Relaxed structures: Fm-3m TiC(100) on P4/mmm SrNb4O6(001)

2 cells of TiC(100) on 1 of SrNb4O6(001), with [010] along [100]; the film is strained by −3.8% and −3.8% in the plane and +1.9% along its normal. The learned potential PET-MAD placed the film on the substrate, for up to three pairs of terminations. DFT then relaxed up to 6 Å on each side of the interface, with the rest of the substrate held and the rest of the film rigid, and the same atoms of each slab alone.

The interface (12 C, 8 Nb, 12 O, 2 Sr and 12 Ti atoms), relaxed in r2SCAN+rVV10:
46
Lattice="4.162 0 0 0 4.162 0 0 0 40.96" pbc="T T F"
O 2.052 2.064 6.717
Sr 0.02 0.005 7.069
Nb 2.083 2.08 8.659
O 4.159 2.083 8.658
O 2.088 4.158 8.658
O 2.071 2.074 10.609
Sr 0.006 0.004 10.834
O 2.081 0 12.549
O 0 2.081 12.549
Nb 2.081 2.081 12.727
Nb 2.081 0 14.673
Nb 0 2.081 14.673
O 0 0 14.764
O 2.08 0.001 16.797
O 0.001 2.084 16.797
Nb 2.082 2.081 16.84
O 0.002 0.001 18.865
Nb 0.005 2.081 18.941
Nb 2.084 4.157 18.941
O 2.085 0.002 21
O 0.003 2.082 21
Nb 2.085 2.082 20.981
C 0.006 0.001 23.25
Ti 2.087 0.001 23.229
Ti 0.005 2.082 23.229
C 2.086 2.082 23.17
Ti 0.006 0.001 25.411
C 2.087 0.001 25.404
C 0.006 2.082 25.404
Ti 2.087 2.082 25.417
C 0.006 0.001 27.612
Ti 2.087 0.001 27.602
Ti 0.006 2.082 27.602
C 2.087 2.082 27.601
Ti 0.006 0.001 29.795
C 2.087 0.001 29.812
C 0.006 2.082 29.812
Ti 2.087 2.082 29.795
C 0.006 0 32
Ti 2.087 0.001 31.974
Ti 0.006 2.082 31.974
C 2.087 2.081 32
Ti 0.007 0.001 34.108
Ti 2.088 2.082 34.108
C 2.088 0.001 34.227
C 0.007 2.083 34.227

The strained slab of Fm-3m TiC(100) alone (12 C and 12 Ti atoms), relaxed in r2SCAN+rVV10:
24
Lattice="4.162 0 0 0 4.162 0 0 0 25.6" pbc="T T F"
C 0.01 0 7.27
C 2.091 2.081 7.271
Ti 2.091 0 7.38
Ti 0.01 2.081 7.38
Ti 0.01 0 9.531
C 2.091 0 9.495
C 0.01 2.081 9.495
Ti 2.091 2.081 9.531
C 0.01 0 11.693
Ti 2.091 0 11.71
Ti 0.01 2.081 11.71
C 2.091 2.081 11.693
Ti 0.01 0 13.891
C 2.091 0 13.907
C 0.01 2.081 13.907
Ti 2.091 2.081 13.891
C 0.009 0 16.096
Ti 2.091 0.001 16.069
Ti 0.01 2.082 16.069
C 2.09 2.081 16.096
Ti 0.011 0 18.204
Ti 2.092 2.081 18.204
C 2.092 0.001 18.322
C 0.011 2.082 18.322

The interface (12 C, 8 Nb, 12 O, 2 Sr and 12 Ti atoms), relaxed in r2SCAN+rVV10:
46
Lattice="4.162 0 0 0 4.162 0 0 0 40.96" pbc="T T F"
O 2.076 0.003 6.64
O 4.161 2.082 6.643
Nb 2.085 2.088 6.769
Nb 4.161 2.081 8.678
Nb 2.083 4.154 8.678
O 0.001 0.001 8.849
O 2.081 0 10.875
O 0 2.081 10.875
Nb 2.081 2.081 10.875
O 0 0 12.912
Nb 2.081 0 13.003
Nb 0 2.081 13.003
Nb 2.081 2.081 14.949
O 2.081 0 15.127
O 0 2.081 15.127
Sr 4.129 4.161 16.917
O 2.105 2.082 17.048
O 2.029 0 18.964
Nb 2.029 2.08 18.999
O 4.153 2.081 18.957
Sr 4.024 4.161 20.676
O 2.179 2.082 20.904
C 2.221 0.002 23.224
C 0.133 2.083 23.224
Ti 2.213 2.083 23.167
Ti 0.141 0.002 23.545
C 0.139 0.002 25.538
C 2.218 2.083 25.522
Ti 2.22 0.002 25.584
Ti 0.138 2.083 25.584
C 2.22 0.001 27.725
C 0.138 2.083 27.725
Ti 2.22 2.083 27.733
Ti 0.139 0.002 27.774
C 0.139 0.001 29.944
Ti 2.22 0.002 29.928
Ti 0.138 2.083 29.928
C 2.22 2.082 29.944
Ti 0.139 0.002 32.107
C 2.219 0.001 32.133
C 0.138 2.082 32.133
Ti 2.22 2.083 32.107
Ti 2.22 0.001 34.241
Ti 0.139 2.082 34.241
C 0.14 0.002 34.359
C 2.221 2.083 34.359
